Relaxed structures: Si0.78125Ge0.21875/Si0.90625Sn0.09375 on Si0.90625Sn0.09375(001)

Each layer is strained to the substrate's lattice, and an alloy is one quasirandom cell.

Bulk Si0.78125Ge0.21875, strained in its (001) plane (7 Ge and 25 Si atoms), relaxed in r2SCAN+rVV10:
32
Lattice="7.8277 0 0 0 7.8277 0 0 0 10.8557" pbc="T T T"
Si 0.001 0.009 0.689
Ge 3.918 3.928 0.704
Si 7.824 3.904 0.685
Si 3.913 7.814 0.708
Si 1.95 0.024 2.021
Si 5.878 0 2.041
Si 1.93 3.89 2.045
Si 5.898 3.913 2.066
Si 1.951 1.946 3.386
Si 5.878 1.95 3.392
Ge 1.947 5.881 3.393
Si 5.882 5.877 3.4
Si 0.003 1.95 4.738
Si 3.912 1.93 4.713
Si 3.934 5.898 4.745
Si 7.808 5.878 4.77
Si 3.917 0.012 6.1
Si 7.825 0.007 6.096
Si 0.021 3.908 6.077
Ge 3.892 3.904 6.081
Si 1.949 0.021 7.433
Si 5.879 0.026 7.438
Si 1.929 3.894 7.458
Ge 5.9 3.889 7.466
Si 1.924 1.95 8.798
Si 5.902 1.925 8.82
Ge 1.948 5.879 8.821
Ge 5.878 5.905 8.844
Si 0 1.948 10.182
Ge 3.913 1.927 10.153
Si 0.004 5.878 10.228
Si 3.909 5.898 10.203

A superlattice of the two layers (9 Ge, 84 Si and 3 Sn atoms), relaxed in r2SCAN:
96
Lattice="7.8277 0 0 0 7.8277 0 0 0 32.8726" pbc="T T T"
Si 3.928 0.01 0.638
Ge 3.93 3.911 0.653
Si 7.811 3.921 0.679
Si 7.813 7.827 0.652
Si 1.956 0.023 1.967
Si 5.871 0.002 2.016
Si 1.939 3.898 2.012
Si 5.889 3.918 2.057
Si 1.951 1.945 3.351
Si 5.877 1.95 3.377
Ge 1.958 5.889 3.367
Si 5.871 5.883 3.388
Si 0.007 1.949 4.722
Si 3.907 1.928 4.7
Si 3.932 5.903 4.744
Si 7.811 5.882 4.75
Si 3.915 0.016 6.102
Si 7.827 0.008 6.09
Si 0.023 3.91 6.068
Ge 3.889 3.902 6.079
Si 1.947 0.023 7.439
Si 5.881 0.027 7.444
Si 1.926 3.893 7.465
Ge 5.903 3.889 7.471
Si 1.922 1.948 8.812
Si 5.905 1.923 8.838
Ge 1.947 5.881 8.836
Ge 5.879 5.908 8.864
Si 0.002 1.943 10.208
Ge 3.911 1.924 10.178
Si 3.905 5.899 10.23
Si 0.007 5.881 10.258
Si 0.005 0.009 11.591
Si 0 3.9 11.569
Ge 3.914 3.927 11.593
Si 3.909 7.813 11.603
Si 1.953 0.023 12.942
Si 1.926 3.884 12.946
Si 5.875 7.826 12.942
Si 5.902 3.909 12.95
Si 1.952 1.954 14.314
Si 5.876 1.956 14.29
Ge 1.945 5.867 14.313
Si 5.883 5.865 14.294
Si 3.927 1.96 15.644
Si 7.815 1.953 15.657
Si 3.948 5.86 15.659
Si 7.793 5.867 15.689
Si 7.806 0.004 17.011
Si 3.927 3.907 17.009
Si 7.815 3.901 17.023
Si 3.937 7.826 16.985
Si 1.966 0.001 18.295
Si 1.964 3.903 18.348
Si 5.865 3.906 18.388
Si 5.862 7.825 18.385
Si 1.96 5.896 19.644
Si 1.973 1.921 19.672
Si 5.857 1.951 19.741
Si 5.867 5.866 19.746
Si 0.031 1.927 21.022
Si 0.053 5.885 21.037
Si 3.859 5.884 21.047
Si 3.885 1.928 21.085
Si 0.143 3.893 22.312
Si 0.031 0.005 22.417
Si 3.767 3.923 22.364
Si 3.888 7.8 22.466
Sn 5.891 3.993 23.74
Si 5.898 7.752 23.742
Si 1.935 0.016 23.849
Si 1.929 3.889 23.839
Si 1.845 5.868 25.148
Si 1.949 1.953 25.271
Si 6.003 5.996 25.25
Sn 5.859 1.849 25.385
Si 0.04 5.9 26.663
Sn 3.894 5.896 26.665
Si 0.14 1.949 26.78
Si 3.759 1.941 26.798
Si 0.028 3.942 28.061
Si 0.058 7.816 28.094
Si 3.859 0.09 28.214
Si 3.885 3.831 28.168
Si 5.9 0.023 29.434
Si 5.892 3.898 29.433
Si 1.934 3.928 29.495
Si 1.926 7.822 29.543
Si 5.906 1.96 30.807
Si 5.876 5.875 30.777
Si 1.922 1.97 30.85
Si 1.949 5.866 30.861
Si 3.928 1.941 32.132
Si 7.813 1.968 32.208
Si 3.931 5.893 32.153
Si 7.808 5.866 32.181
